Relaxed point defects in BiInS3 (P21/m)

Each is one defect in a periodic cell, named by the atoms that it adds and removes. Nearby atoms may have rearranged, and its site needn't be the most stable one. Unless it was free, the lattice is the bulk crystal's, which may come from another functional.

Zr in place of one In atom (Bi10In9S30Zr, charge +1), loosely relaxed in r2SCAN+rVV10:
50
Lattice="-6.5329 7.7746 0.0755 6.8868 0 -9.8574 -6.1791 -3.8873 -9.7064" pbc="T T T"
S -3.117 0.96 -18.1
Bi 1.284 -2.921 -16.136
Bi -5.227 0.967 -16.054
S -1.121 0.95 -14.853
S -1.135 -2.909 -14.795
S 2.196 -0.994 -14.54
S -4.342 -0.971 -14.433
S -4.338 2.933 -14.447
Bi -0.229 -0.954 -13.213
Bi -0.204 2.909 -13.237
Bi -6.752 2.927 -13.117
S 4.174 -1 -11.285
S 0.822 4.863 -11.272
S -2.366 -0.979 -11.208
S -5.642 0.963 -11.171
S 0.885 0.992 -11.217
S -2.346 2.95 -11.223
S -5.668 -2.945 -11.146
S -8.897 2.923 -11.12
S -5.621 4.863 -11.125
In 5.215 1.011 -9.892
In -1.31 0.942 -9.816
In -7.852 0.971 -9.753
In 2.039 2.899 -9.753
Zr -1.353 4.852 -9.831
In -4.507 -0.976 -9.676
In 2.002 -0.971 -9.74
In -4.536 2.901 -9.68
In -7.853 4.863 -9.723
In -11.026 2.929 -9.596
S 3.099 0.941 -8.378
S -0.192 6.749 -8.351
S -6.707 -0.954 -8.252
S -0.18 -0.97 -8.301
S -3.432 0.995 -8.322
S -0.197 2.966 -8.327
S -3.415 4.85 -8.283
S -6.714 2.922 -8.23
S -9.998 4.866 -8.199
Bi -5.593 0.952 -6.294
Bi 0.945 0.953 -6.33
Bi -5.613 4.836 -6.272
S -1.479 0.998 -5.066
S -7.997 4.852 -4.985
S -1.473 4.876 -5.024
S -4.683 2.907 -4.676
S -4.708 6.808 -4.645
Bi -0.58 2.936 -3.424
Bi -7.118 6.835 -3.37
S -2.736 2.926 -1.446

Zr in place of one In atom (Bi10In9S30Zr, charge -1), loosely relaxed in r2SCAN+rVV10:
50
Lattice="-6.5329 7.7746 0.0755 6.8868 0 -9.8574 -6.1791 -3.8873 -9.7064" pbc="T T T"
S -3.104 0.987 -18.089
Bi 1.278 -2.894 -16.14
Bi -5.231 0.964 -16.118
S -1.13 -2.906 -14.759
S -1.175 0.952 -14.715
S 2.213 -0.964 -14.589
S -4.319 -1.011 -14.523
S -4.322 2.973 -14.47
Bi -0.198 -0.951 -13.156
Bi -0.197 2.904 -13.192
Bi -6.704 2.934 -13.122
S 0.963 0.983 -11.263
S -5.597 -2.924 -11.183
S -2.358 -1.018 -11.216
S 4.199 -1.04 -11.232
S -5.591 0.964 -11.17
S 0.875 4.871 -11.226
S -8.875 2.923 -11.123
S -2.302 2.958 -11.138
S -5.59 4.835 -11.143
In 5.22 1.014 -9.914
In -1.281 0.923 -9.801
In -7.822 0.978 -9.765
In -4.498 -0.976 -9.661
In 2.03 -0.971 -9.737
In -4.485 2.886 -9.665
In 2.052 2.899 -9.745
In -7.819 4.849 -9.736
Zr -1.268 4.864 -9.742
In -11.025 2.944 -9.603
S -0.173 -1.045 -8.297
S -6.714 -0.93 -8.257
S 3.066 0.962 -8.313
S -0.202 2.943 -8.303
S -3.422 4.853 -8.281
S -0.197 6.782 -8.33
S -3.464 0.956 -8.242
S -6.704 2.92 -8.24
S -9.985 4.863 -8.187
Bi 0.932 0.941 -6.399
Bi -5.618 0.962 -6.334
Bi -5.592 4.838 -6.271
S -1.454 4.854 -5.021
S -1.521 0.968 -4.947
S -7.992 4.851 -4.949
S -4.675 2.889 -4.687
S -4.691 6.825 -4.689
Bi -0.539 2.917 -3.422
Bi -7.102 6.825 -3.325
S -2.727 2.975 -1.462

Zr in place of one In atom (Bi10In9S30Zr, atomic moments summing to 0.7 μB), loosely relaxed in r2SCAN+rVV10:
50
Lattice="-6.5329 7.7746 0.0755 6.8868 0 -9.8574 -6.1791 -3.8873 -9.7064" pbc="T T T"
S -3.123 0.977 -18.099
Bi 1.275 -2.908 -16.142
Bi -5.243 0.968 -16.094
S -1.14 -2.912 -14.786
S -1.141 0.952 -14.791
S 2.202 -0.979 -14.563
S -4.344 -0.978 -14.481
S -4.336 2.939 -14.472
Bi -0.216 -0.962 -13.191
Bi -0.219 2.915 -13.206
Bi -6.736 2.931 -13.122
S 4.185 -1.006 -11.252
S 0.855 4.864 -11.265
S -5.639 -2.925 -11.177
S -2.362 -0.996 -11.215
S -5.629 0.958 -11.176
S 0.914 0.983 -11.25
S -2.33 2.945 -11.177
S -8.892 2.925 -11.127
S -5.614 4.85 -11.138
In 5.207 1.016 -9.908
In -1.308 0.937 -9.818
In -7.846 0.979 -9.758
In 2.028 2.903 -9.755
Zr -1.3 4.86 -9.772
In -4.509 -0.977 -9.677
In 2.018 -0.97 -9.746
In -4.509 2.889 -9.683
In -7.843 4.856 -9.731
In -11.039 2.936 -9.612
S 3.066 0.963 -8.351
S -0.182 -0.998 -8.314
S -6.72 -0.942 -8.262
S -3.461 0.964 -8.286
S -0.208 2.934 -8.318
S -3.431 4.849 -8.29
S -0.203 6.788 -8.343
S -6.709 2.921 -8.242
S -10.004 4.862 -8.201
Bi 0.931 0.944 -6.363
Bi -5.609 0.958 -6.313
Bi -5.611 4.842 -6.272
S -1.503 0.981 -5.018
S -8.009 4.853 -4.97
S -1.476 4.873 -5.025
S -4.693 2.902 -4.681
S -4.706 6.814 -4.664
Bi -0.572 2.931 -3.427
Bi -7.122 6.825 -3.348
S -2.738 2.954 -1.452

Zr in place of one In atom (Bi10In9S30Zr, charge +1), relaxed in HSE06:
50
Lattice="-6.5329 7.7746 0.0755 6.8868 0 -9.8574 -6.1791 -3.8873 -9.7064" pbc="T T T"
S -3.134 0.96 -18.121
Bi 1.256 -2.925 -16.141
Bi -5.253 0.968 -16.059
S -1.114 -2.91 -14.764
S -1.087 0.945 -14.814
S 2.171 -0.997 -14.575
S -4.363 -0.968 -14.462
S -4.359 2.935 -14.476
Bi -0.201 -0.964 -13.205
Bi -0.18 2.919 -13.227
Bi -6.723 2.931 -13.112
S 4.193 -1.02 -11.268
S 0.796 4.855 -11.254
S -2.352 -0.978 -11.193
S -5.646 0.966 -11.158
S 0.876 0.988 -11.205
S -2.324 2.968 -11.204
S -5.673 -2.948 -11.137
S -8.887 2.925 -11.104
S -5.626 4.858 -11.109
In 5.211 1.003 -9.895
In -1.316 0.948 -9.813
In -7.857 0.973 -9.752
In 2.036 2.893 -9.753
Zr -1.357 4.853 -9.823
In -4.5 -0.972 -9.681
In 2.01 -0.976 -9.739
In -4.527 2.908 -9.681
In -7.856 4.864 -9.722
In -11.027 2.93 -9.598
S 3.094 0.938 -8.398
S -0.195 6.736 -8.363
S -6.703 -0.953 -8.272
S -0.174 -0.965 -8.314
S -3.444 0.999 -8.339
S -0.202 2.984 -8.341
S -3.403 4.851 -8.3
S -6.706 2.926 -8.241
S -10.012 4.867 -8.217
Bi -5.621 0.949 -6.305
Bi 0.919 0.955 -6.339
Bi -5.642 4.836 -6.28
S -1.449 0.996 -5.037
S -7.98 4.849 -4.959
S -1.449 4.876 -4.992
S -4.712 2.904 -4.705
S -4.732 6.816 -4.675
Bi -0.551 2.941 -3.419
Bi -7.09 6.829 -3.36
S -2.727 2.925 -1.424

Zr in place of one In atom (Bi10In9S30Zr, atomic moments summing to 0.6 μB), relaxed in HSE06:
50
Lattice="-6.5329 7.7746 0.0755 6.8868 0 -9.8574 -6.1791 -3.8873 -9.7064" pbc="T T T"
S -3.144 0.975 -18.117
Bi 1.249 -2.914 -16.151
Bi -5.281 0.964 -16.111
S -1.112 -2.909 -14.754
S -1.117 0.953 -14.758
S 2.175 -0.977 -14.597
S -4.365 -0.973 -14.518
S -4.362 2.932 -14.51
Bi -0.186 -0.957 -13.184
Bi -0.192 2.914 -13.196
Bi -6.706 2.931 -13.121
S -5.638 -2.926 -11.168
S -2.348 -0.996 -11.199
S 4.209 -1.01 -11.223
S -5.634 0.962 -11.162
S 0.913 0.978 -11.24
S 0.829 4.86 -11.236
S -8.88 2.926 -11.113
S -2.305 2.946 -11.146
S -5.614 4.845 -11.131
In 5.206 1.013 -9.907
In -1.308 0.936 -9.815
In -7.851 0.982 -9.755
In 2.025 2.9 -9.759
In -4.506 -0.974 -9.681
In 2.032 -0.973 -9.748
In -4.496 2.896 -9.682
In -7.842 4.856 -9.734
Zr -1.301 4.861 -9.745
In -11.04 2.935 -9.615
S 3.052 0.968 -8.366
S -0.205 6.797 -8.36
S -0.174 -0.995 -8.33
S -6.717 -0.941 -8.277
S -3.476 0.963 -8.298
S -6.703 2.923 -8.256
S -0.214 2.932 -8.336
S -3.438 4.851 -8.298
S -10.014 4.863 -8.224
Bi 0.903 0.949 -6.376
Bi -5.639 0.959 -6.321
Bi -5.643 4.839 -6.279
S -1.477 0.981 -4.99
S -1.454 4.869 -4.997
S -7.991 4.85 -4.932
S -4.72 2.902 -4.714
S -4.734 6.816 -4.699
Bi -0.539 2.931 -3.427
Bi -7.097 6.825 -3.338
S -2.722 2.951 -1.43

Zr in place of one In atom (Bi10In9S30Zr, charge -1), relaxed in HSE06:
50
Lattice="-6.5329 7.7746 0.0755 6.8868 0 -9.8574 -6.1791 -3.8873 -9.7064" pbc="T T T"
S -3.125 0.987 -18.105
Bi 1.251 -2.898 -16.145
Bi -5.26 0.961 -16.139
S -1.102 -2.904 -14.72
S -1.147 0.955 -14.675
S -4.342 -1.014 -14.568
S 2.184 -0.961 -14.626
S -4.347 2.974 -14.503
Bi -0.17 2.904 -13.178
Bi -0.169 -0.943 -13.146
Bi -6.673 2.931 -13.121
S 0.961 0.979 -11.253
S -5.603 -2.924 -11.169
S 4.219 -1.058 -11.206
S -2.339 -1.016 -11.199
S -5.597 0.964 -11.154
S 0.854 4.867 -11.206
S -8.868 2.923 -11.112
S -2.278 2.972 -11.111
S -5.589 4.829 -11.132
In 5.213 1.012 -9.913
In -1.282 0.928 -9.798
In -7.829 0.982 -9.764
In 2.048 2.904 -9.752
In -4.49 -0.97 -9.665
In 2.04 -0.974 -9.736
In -4.474 2.887 -9.666
In -7.822 4.843 -9.738
Zr -1.266 4.862 -9.72
In -11.03 2.94 -9.607
S -0.17 -1.046 -8.317
S -6.706 -0.922 -8.276
S 3.045 0.969 -8.324
S -6.694 2.92 -8.254
S -0.206 2.948 -8.318
S -3.421 4.851 -8.293
S -0.205 6.783 -8.344
S -3.477 0.957 -8.247
S -10.004 4.861 -8.208
Bi 0.905 0.941 -6.415
Bi -5.645 0.963 -6.346
Bi -5.623 4.838 -6.279
S -1.42 4.845 -4.996
S -1.501 0.968 -4.906
S -7.97 4.848 -4.911
S -4.702 2.89 -4.718
S -4.718 6.83 -4.732
Bi -0.503 2.912 -3.424
Bi -7.074 6.828 -3.313
S -2.715 2.977 -1.447

Ge in place of one In atom (Bi10GeIn9S30, charge +1), relaxed in r2SCAN+rVV10:
50
Lattice="-6.5329 7.7746 0.0755 6.8868 0 -9.8574 -6.1791 -3.8873 -9.7064" pbc="T T T"
S -3.106 0.968 -18.072
Bi 1.234 -2.947 -16.146
Bi -5.249 0.962 -16.059
S -1.158 -2.913 -14.795
S -1.12 0.959 -14.827
S 2.191 -1.024 -14.581
S -4.35 -0.986 -14.458
S -4.344 2.93 -14.451
Bi -0.222 -0.97 -13.205
Bi -0.2 2.919 -13.244
Bi -6.759 2.928 -13.117
S -2.362 -0.936 -11.216
S -5.631 0.977 -11.163
S 0.902 0.978 -11.242
S -5.669 -2.938 -11.147
S -8.923 2.91 -11.12
S -2.293 3.094 -11.14
S -5.647 4.859 -11.139
S 0.716 4.856 -11.145
S -2.298 6.633 -11.146
In 5.196 0.961 -9.892
In 2.032 -0.992 -9.753
In -1.304 0.988 -9.822
Ge -1.327 4.862 -9.822
In -4.506 -0.971 -9.675
In -7.85 0.977 -9.745
In -4.489 2.92 -9.67
In 2.016 2.916 -9.738
In -7.869 4.869 -9.735
In -11.056 2.911 -9.578
S 3.06 0.959 -8.368
S -0.246 3.028 -8.377
S -3.289 4.856 -8.352
S -0.26 6.69 -8.373
S -6.719 -0.964 -8.256
S -0.161 -0.982 -8.328
S -3.434 0.975 -8.301
S -6.677 2.944 -8.238
S -10.016 4.856 -8.204
Bi 0.889 0.977 -6.37
Bi -5.6 0.945 -6.312
Bi -5.538 4.839 -6.292
S -1.51 0.979 -5.008
S -7.923 4.864 -5.048
S -1.486 4.865 -5.015
S -4.681 2.901 -4.663
S -4.689 6.861 -4.699
Bi -0.573 2.939 -3.41
Bi -7.089 6.83 -3.372
S -2.743 2.904 -1.424

Ge in place of one In atom (Bi10GeIn9S30, charge -1), relaxed in r2SCAN+rVV10:
50
Lattice="-6.5329 7.7746 0.0755 6.8868 0 -9.8574 -6.1791 -3.8873 -9.7064" pbc="T T T"
S -3.119 0.969 -18.077
Bi 1.31 -2.926 -16.18
Bi -5.313 0.956 -16.13
S -1.102 -2.897 -14.853
S -1.14 1.003 -14.81
S -4.348 -0.952 -14.492
S 2.192 -0.881 -14.486
S -4.364 2.882 -14.487
Bi -0.195 -0.929 -13.23
Bi -6.749 2.938 -13.157
Bi -0.221 2.975 -13.19
S 4.17 -0.967 -11.269
S 0.893 4.876 -11.266
S -5.643 -2.897 -11.167
S -2.379 -0.948 -11.22
S -5.644 0.986 -11.181
S 0.884 0.964 -11.24
S -8.92 2.93 -11.153
S -2.366 2.941 -11.217
S -5.641 4.864 -11.174
In 5.21 0.982 -9.902
Ge -1.322 4.874 -9.856
In -7.861 0.988 -9.767
In -1.327 0.993 -9.832
In 2.002 2.918 -9.755
In -7.856 4.872 -9.776
In -4.505 -0.97 -9.682
In 2.049 -0.98 -9.741
In -4.493 2.936 -9.665
In -11.06 2.918 -9.599
S -0.193 -0.955 -8.356
S 3.08 0.986 -8.366
S -6.715 -0.962 -8.268
S -3.465 0.971 -8.289
S -0.154 2.826 -8.268
S -6.738 2.916 -8.291
S -9.975 4.857 -8.223
S -3.531 4.861 -8.204
S -0.135 6.926 -8.249
Bi 0.925 0.975 -6.409
Bi -5.614 0.977 -6.283
Bi -5.623 4.866 -6.344
S -1.475 0.979 -5.042
S -1.506 4.862 -5.032
S -8.117 4.87 -4.871
S -4.695 2.946 -4.736
S -4.703 6.742 -4.68
Bi -0.556 2.927 -3.436
Bi -7.094 6.799 -3.359
S -2.73 2.928 -1.437

Ge in place of one In atom (Bi20GeIn19S60, atomic moments summing to 0.7 μB), relaxed in r2SCAN+rVV10:
100
Lattice="13.0659 3.8873 -0.1509 -6.1791 7.7746 -9.7064 -6.8868 7.7746 9.8574" pbc="T T T"
S 6.376 10.693 -8.396
S -3.436 8.746 -8.286
S -0.152 10.692 -8.314
Bi 0.956 8.748 -6.36
Bi 7.488 8.746 -6.412
Bi 0.949 12.636 -6.353
Bi -5.577 8.749 -6.261
S -1.462 4.858 -5.073
S -1.456 8.746 -5.085
S 5.065 8.753 -5.147
S -1.466 12.64 -5.074
S 5.069 12.637 -5.149
S 1.828 6.809 -4.701
S 1.829 10.688 -4.703
S 1.831 14.575 -4.706
S -4.709 6.803 -4.607
S -4.708 10.687 -4.618
Bi 5.948 6.808 -3.505
Bi 5.936 10.691 -3.498
Bi -0.579 6.805 -3.433
Bi -7.111 10.692 -3.354
Bi -0.584 10.692 -3.44
Bi -0.583 14.58 -3.422
S 10.339 6.831 -1.559
S 3.8 2.922 -1.482
S 0.513 4.866 -1.456
S 7.045 4.863 -1.537
S 3.779 6.817 -1.471
S 7.053 8.763 -1.528
S 3.776 10.684 -1.472
S 0.511 12.626 -1.458
S 3.798 14.578 -1.476
S 0.519 16.518 -1.46
S -2.698 6.91 -1.366
S -6.022 8.742 -1.364
S 0.423 8.748 -1.413
S -2.698 10.584 -1.363
S -6.001 12.619 -1.376
S -2.729 14.553 -1.41
S -9.261 14.576 -1.329
In 11.396 4.863 -0.183
In 4.854 4.867 -0.105
Ge -1.713 8.743 -0.089
In 4.852 8.75 -0.101
In 4.849 12.631 -0.101
In 1.681 2.917 0.042
In 8.214 2.917 -0.047
In -1.663 4.873 -0.012
In 8.21 6.807 -0.049
In -1.663 12.622 -0.012
In 1.678 14.578 0.041
In -8.206 16.524 0.049
In -1.668 16.521 -0.035
In -4.857 6.816 0.134
In 1.659 6.803 0.058
In -4.853 10.675 0.135
In 1.654 10.694 0.063
In -8.203 12.632 0.05
In -4.852 14.578 0.106
In -11.384 14.574 0.197
S 9.271 4.864 1.334
S 2.741 4.859 1.426
S 6.023 6.806 1.395
S 2.722 8.748 1.428
S 6.016 10.694 1.407
S 2.737 12.637 1.429
S -0.509 2.91 1.472
S -3.793 4.864 1.486
S -0.523 6.783 1.496
S -3.76 8.744 1.509
S -0.524 10.719 1.502
S -3.791 12.629 1.487
S -7.039 14.579 1.545
S -0.511 14.587 1.473
S -3.787 16.521 1.485
S -7.044 10.69 1.559
S -10.322 12.631 1.576
Bi 0.583 4.876 3.41
Bi 0.558 8.746 3.412
Bi 7.128 8.748 3.364
Bi 0.582 12.62 3.413
Bi -5.906 8.746 3.492
Bi -5.936 12.632 3.508
S 4.716 8.746 4.639
S 4.72 12.636 4.633
S -1.82 4.858 4.716
S -1.838 8.741 4.733
S -1.824 12.641 4.714
S 1.465 6.815 5.06
S -5.053 10.691 5.148
S 1.46 10.68 5.062
S 1.463 14.587 5.092
S -5.051 6.802 5.151
Bi 5.596 10.699 6.274
Bi -0.935 6.8 6.359
Bi -7.471 10.683 6.428
Bi -0.943 10.694 6.352
S 0.163 8.748 8.319
S 3.448 10.694 8.289
S -6.367 8.748 8.397

Ge in place of one In atom (Bi10GeIn9S30, charge +1), relaxed in HSE06:
50
Lattice="-6.5329 7.7746 0.0755 6.8868 0 -9.8574 -6.1791 -3.8873 -9.7064" pbc="T T T"
S -3.121 0.968 -18.09
Bi 1.206 -2.949 -16.155
Bi -5.284 0.961 -16.073
S -1.131 -2.912 -14.76
S -1.091 0.952 -14.801
S 2.161 -1.032 -14.617
S -4.38 -0.983 -14.492
S -4.377 2.931 -14.488
Bi -0.196 -0.969 -13.193
Bi -0.17 2.914 -13.238
Bi -6.734 2.929 -13.107
S -2.347 -0.937 -11.192
S 0.898 0.978 -11.231
S -5.677 -2.944 -11.137
S -5.637 0.977 -11.146
S -8.909 2.911 -11.094
S -2.278 3.1 -11.12
S -5.65 4.858 -11.13
S 0.703 4.853 -11.134
S -2.287 6.625 -11.125
In 5.196 0.959 -9.887
In -1.301 0.991 -9.817
Ge -1.325 4.861 -9.823
In -4.504 -0.97 -9.676
In 2.032 -0.995 -9.748
In -7.856 0.974 -9.74
In -4.487 2.928 -9.669
In 2.015 2.913 -9.736
In -7.866 4.869 -9.729
In -11.056 2.912 -9.576
S 3.053 0.956 -8.388
S -0.244 3.031 -8.391
S -3.277 4.859 -8.375
S -0.261 6.686 -8.394
S -6.715 -0.957 -8.268
S -0.16 -0.978 -8.333
S -3.444 0.98 -8.325
S -6.672 2.944 -8.244
S -10.023 4.859 -8.224
Bi 0.863 0.977 -6.379
Bi -5.626 0.939 -6.321
Bi -5.565 4.84 -6.298
S -1.48 0.981 -4.985
S -7.901 4.859 -5.024
S -1.463 4.865 -4.984
S -4.702 2.898 -4.694
S -4.713 6.875 -4.729
Bi -0.547 2.943 -3.402
Bi -7.063 6.836 -3.365
S -2.732 2.9 -1.403

Ge in place of one In atom (Bi10GeIn9S30, atomic moments summing to 0.7 μB), loosely relaxed in HSE06:
50
Lattice="-6.5329 7.7746 0.0755 6.8868 0 -9.8574 -6.1791 -3.8873 -9.7064" pbc="T T T"
S -3.121 0.969 -18.096
Bi 1.24 -2.943 -16.183
Bi -5.311 0.958 -16.11
S -1.104 -2.911 -14.794
S -1.096 0.985 -14.785
S 2.168 -0.955 -14.562
S -4.383 -0.965 -14.513
S -4.389 2.905 -14.504
Bi -0.177 -0.95 -13.211
Bi -0.165 2.951 -13.217
Bi -6.735 2.932 -13.124
S -5.653 -2.918 -11.152
S 4.212 -1.07 -11.21
S -2.362 -0.94 -11.19
S -5.637 0.982 -11.163
S 0.895 0.962 -11.233
S -2.315 3.029 -11.151
S -5.648 4.858 -11.154
S 0.786 4.862 -11.178
S -8.918 2.917 -11.107
In 5.219 0.966 -9.885
Ge -1.34 4.864 -9.857
In -7.851 0.982 -9.751
In -1.307 0.989 -9.82
In -7.859 4.867 -9.754
In -4.508 -0.97 -9.678
In 2.031 -0.989 -9.742
In -4.501 2.931 -9.666
In 2.006 2.912 -9.739
In -11.064 2.92 -9.578
S 3.068 0.966 -8.39
S -6.715 -0.954 -8.265
S -0.18 -0.972 -8.34
S -3.459 0.979 -8.32
S -6.711 2.929 -8.266
S -0.195 2.914 -8.324
S -3.424 4.856 -8.3
S -0.194 6.826 -8.306
S -9.997 4.861 -8.233
Bi 0.881 0.986 -6.421
Bi -5.625 0.956 -6.302
Bi -5.588 4.853 -6.34
S -1.455 0.976 -4.997
S -1.469 4.857 -4.992
S -7.973 4.861 -4.94
S -4.701 2.925 -4.729
S -4.717 6.808 -4.731
Bi -0.54 2.932 -3.409
Bi -7.047 6.811 -3.367
S -2.727 2.906 -1.397

Ge in place of one In atom (Bi10GeIn9S30, charge -1), loosely relaxed in HSE06:
50
Lattice="-6.5329 7.7746 0.0755 6.8868 0 -9.8574 -6.1791 -3.8873 -9.7064" pbc="T T T"
S -3.129 0.97 -18.098
Bi 1.286 -2.929 -16.194
Bi -5.34 0.954 -16.141
S -1.073 -2.904 -14.824
S -1.114 1.005 -14.774
S -4.377 -0.943 -14.523
S 2.173 -0.866 -14.512
S -4.388 2.88 -14.519
Bi -0.165 -0.927 -13.222
Bi -0.198 2.982 -13.179
Bi -6.721 2.936 -13.149
S -5.642 -2.9 -11.16
S -2.375 -0.954 -11.197
S 4.177 -0.973 -11.248
S -5.644 0.985 -11.173
S 0.883 0.964 -11.229
S -2.354 2.944 -11.193
S -5.639 4.86 -11.168
S 0.878 4.874 -11.247
S -8.914 2.93 -11.137
In 5.213 0.982 -9.906
Ge -1.328 4.875 -9.854
In -7.861 0.988 -9.771
In -1.329 0.99 -9.833
In 2.005 2.916 -9.755
In -7.853 4.869 -9.778
In -4.508 -0.968 -9.682
In 2.048 -0.98 -9.737
In -4.497 2.938 -9.664
In -11.057 2.922 -9.598
S -0.193 -0.95 -8.363
S 3.079 0.984 -8.386
S -6.717 -0.959 -8.276
S -3.477 0.976 -8.31
S -0.149 2.816 -8.273
S -6.741 2.911 -8.305
S -0.13 6.941 -8.254
S -9.979 4.862 -8.243
S -3.559 4.86 -8.207
Bi 0.91 0.975 -6.427
Bi -5.65 4.861 -6.366
Bi -5.642 0.981 -6.288
S -1.437 0.977 -5.018
S -1.479 4.858 -5.007
S -4.729 2.954 -4.764
S -8.09 4.865 -4.829
S -4.733 6.726 -4.714
Bi -0.53 2.929 -3.429
Bi -7.066 6.793 -3.356
S -2.721 2.928 -1.418

Sn in place of one In atom (Bi10In9S30Sn, charge -1), relaxed in r2SCAN+rVV10:
50
Lattice="-6.5329 7.7746 0.0755 6.8868 0 -9.8574 -6.1791 -3.8873 -9.7064" pbc="T T T"
S -3.12 0.957 -18.07
Bi 1.345 -2.918 -16.157
Bi -5.291 0.945 -16.102
S -1.077 -2.91 -14.843
S -1.151 0.989 -14.794
S -4.344 -0.956 -14.467
S -4.359 2.866 -14.47
S 2.182 -0.855 -14.448
Bi -0.205 -0.936 -13.208
Bi -0.248 2.955 -13.158
Bi -6.745 2.924 -13.139
S 4.102 -0.848 -11.305
S -2.436 2.808 -11.25
S 0.985 4.866 -11.313
S -5.639 -2.906 -11.156
S -2.386 -0.985 -11.198
S -5.655 0.962 -11.169
S 0.867 0.963 -11.217
S -8.915 2.926 -11.152
S -5.63 4.855 -11.16
In 5.217 1.002 -9.89
In -7.865 0.982 -9.764
In -1.341 0.958 -9.814
In -7.848 4.853 -9.769
Sn -1.331 4.873 -9.803
In -4.509 -0.985 -9.663
In 2.027 -0.969 -9.722
In 2.01 2.902 -9.747
In -11.044 2.916 -9.593
In -4.524 2.905 -9.647
S -6.717 -0.976 -8.251
S -0.204 -0.957 -8.339
S -3.474 0.956 -8.267
S 3.09 0.982 -8.348
S -6.76 2.894 -8.279
S -0.138 2.775 -8.229
S -9.963 4.844 -8.212
S -3.608 4.848 -8.153
S -0.11 6.957 -8.218
Bi 0.958 0.949 -6.387
Bi -5.627 0.973 -6.269
Bi -5.699 4.85 -6.323
S -1.457 0.966 -5.046
S -1.495 4.853 -5.025
S -8.178 4.857 -4.799
S -4.727 2.945 -4.733
S -4.725 6.69 -4.657
Bi -0.561 2.912 -3.426
Bi -7.109 6.793 -3.336
S -2.728 2.935 -1.427

Sn in place of one In atom (Bi10In9S30Sn, atomic moments summing to 0.7 μB), relaxed in r2SCAN+rVV10:
50
Lattice="-6.5329 7.7746 0.0755 6.8868 0 -9.8574 -6.1791 -3.8873 -9.7064" pbc="T T T"
S -3.116 0.966 -18.074
Bi 1.293 -2.921 -16.152
Bi -5.264 0.959 -16.078
S -1.119 -2.911 -14.824
S -1.131 0.979 -14.819
S -4.334 -0.96 -14.472
S 2.198 -0.937 -14.513
S -4.345 2.902 -14.473
Bi -0.208 -0.953 -13.215
Bi -0.214 2.943 -13.218
Bi -6.75 2.931 -13.134
S 4.142 -0.939 -11.304
S 0.918 4.867 -11.279
S -5.646 -2.913 -11.161
S -2.37 -0.966 -11.217
S -5.646 0.972 -11.168
S 0.883 0.971 -11.24
S -2.388 2.905 -11.238
S -5.638 4.861 -11.158
S -8.902 2.924 -11.14
In 5.214 0.998 -9.898
In -7.858 0.98 -9.752
In -1.327 0.965 -9.827
In 2.03 2.906 -9.752
In -7.855 4.868 -9.751
Sn -1.324 4.872 -9.829
In -4.503 -0.973 -9.675
In 2.018 -0.968 -9.742
In -4.517 2.906 -9.665
In -11.031 2.924 -9.596
S 3.083 0.972 -8.363
S -6.711 -0.961 -8.256
S -0.188 -0.963 -8.331
S -3.454 0.969 -8.286
S -6.726 2.919 -8.262
S -0.168 2.872 -8.305
S -0.16 6.866 -8.298
S -9.987 4.859 -8.207
S -3.492 4.854 -8.246
Bi 0.938 0.964 -6.379
Bi -5.604 0.963 -6.286
Bi -5.622 4.851 -6.304
S -1.473 0.981 -5.042
S -1.49 4.865 -5.028
S -8.058 4.868 -4.93
S -4.691 2.928 -4.704
S -4.689 6.775 -4.679
Bi -0.562 2.932 -3.429
Bi -7.088 6.816 -3.369
S -2.725 2.926 -1.44
